Relaxed structures from a DFT study of the aqueous cleavage of the Si-Si bond of Si(SiH3)2(OH)-SiH3 (a cluster model of silicon) by HO2⁻ (keeping its O-O bond); 3 further explicit waters

They can include metastable forms and fragments. Learned potentials proposed many of the starting structures.

The reactants' complex (17 H, 6 O and 4 Si atoms, charge -1, singlet), relaxed in B3LYP-D4 in a continuum of water:
27
pbc="F F F"
O -0.587 0.583 -0.502
Si 0.926 -0.001 -0.398
Si 1.102 -1.853 1.056
Si 2.47 1.607 0.376
Si 1.742 -0.734 -2.489
O -0.969 1.285 2.585
O -1.506 1.998 1.447
O -2.564 -0.903 2.495
O -1.42 1.505 -2.854
O -2.535 -1.161 -0.206
H -3.329 -0.784 -0.612
H 0.181 -2.956 0.662
H 0.787 -1.499 2.468
H 2.489 -2.4 1.033
H 3.851 1.045 0.396
H 2.49 2.809 -0.506
H 2.158 2.077 1.755
H 0.844 -1.754 -3.102
H 1.869 0.385 -3.466
H 3.09 -1.353 -2.344
H -1.125 1.472 0.659
H -1.547 0.473 2.623
H -2.122 -1.684 2.861
H -2.597 -1.059 1.514
H -1.088 1.185 -1.967
H -0.803 2.206 -3.108
H -1.804 -0.49 -0.375

The products' complex (17 H, 6 O and 4 Si atoms, charge -1, singlet), relaxed in B3LYP-D4 in a continuum of water:
27
pbc="F F F"
O 0.737 1.236 -1.026
Si -0.572 1.04 -0.131
Si -2.516 0.591 -1.401
Si -0.863 2.832 1.38
Si -1.327 -3.293 0.012
O -0.572 -0.391 0.813
O 0.369 -0.296 1.927
O 3 1.775 0.229
O 1.873 -1.01 -1.856
O 2.715 -0.94 0.796
H -0.526 -2.765 -1.116
H -2.829 1.765 -2.265
H -3.712 0.334 -0.552
H -2.33 -0.582 -2.299
H 0.424 3.234 2.014
H -1.391 4.034 0.672
H -1.827 2.509 2.47
H -1.718 -4.691 -0.312
H -0.528 -3.31 1.259
H -2.562 -2.495 0.188
H 1.229 -0.61 1.517
H 2.124 1.639 -0.249
H 2.79 2.357 0.975
H 1.168 -1.651 -2.028
H 1.396 -0.16 -1.606
H 2.461 -1.159 -0.132
H 2.987 0.005 0.719

An intermediate (17 H, 6 O and 4 Si atoms, charge -1, singlet), relaxed in B3LYP-D4 in a continuum of water:
27
pbc="F F F"
O -0.127 0.1 -1.616
Si 0.978 0.329 -0.348
Si 1.686 -1.366 1.146
Si 2.04 2.417 -0.083
Si 2.73 -0.402 -1.973
O -0.35 0.695 0.895
O -1.166 1.876 0.587
O -2.008 -0.806 2.384
O -3.814 -1.557 0.511
O -2.852 0.459 -1.016
H -1.08 0.201 -1.412
H 1.542 -2.706 0.502
H 1.046 -1.488 2.492
H 3.147 -1.183 1.392
H 3.51 2.209 0.084
H 1.895 3.26 -1.309
H 1.606 3.275 1.061
H 2.476 -1.745 -2.6
H 2.858 0.513 -3.16
H 4.141 -0.511 -1.47
H -1.891 1.485 0.04
H -1.354 -0.281 1.845
H -1.481 -1.491 2.822
H -3.157 -1.388 1.237
H -3.577 -2.424 0.15
H -3.287 -0.292 -0.532
H -3.511 0.819 -1.627

An intermediate (17 H, 6 O and 4 Si atoms, charge -1, singlet), relaxed in B3LYP-D4 in a continuum of water:
27
pbc="F F F"
O -0.005 0.314 -0.863
Si 1.184 -0.617 -0.189
Si 2.08 -1.9 -1.936
Si 2.693 0.662 1.093
Si -0.342 3.153 0.693
O 0.588 -1.661 1.007
O -0.16 -2.765 0.409
O -2.117 0.486 1.967
O -2.27 -0.657 -2.088
O -2.597 -1.76 0.448
H -0.256 1.153 -0.335
H 1.009 -2.385 -2.844
H 2.824 -3.067 -1.394
H 3.024 -1.068 -2.73
H 2.168 0.93 2.455
H 2.974 1.952 0.412
H 3.972 -0.089 1.224
H 0.449 3.522 1.937
H 0.431 3.988 -0.316
H -1.525 4.089 0.893
H -1.109 -2.42 0.455
H -1.573 1.132 1.454
H -2.906 0.986 2.227
H -1.418 -0.293 -1.749
H -2.014 -1.317 -2.75
H -2.624 -1.421 -0.477
H -2.482 -0.948 0.999

A reactant or product on its own (8 H, 3 O and 3 Si atoms, singlet), relaxed in B3LYP-D4 in a continuum of water:
14
pbc="F F F"
O 0.727 2.072 -1.469
O 0.839 0.618 -1.399
Si 0.307 0.053 0.113
O 1.354 0.487 1.32
Si 0.293 -2.264 -0.315
Si -1.736 1.069 0.672
H 1.663 2.343 -1.476
H 2.232 0.074 1.363
H -0.099 -2.978 0.927
H -0.687 -2.579 -1.386
H 1.644 -2.723 -0.732
H -2.406 0.268 1.73
H -2.612 1.113 -0.526
H -1.518 2.448 1.178
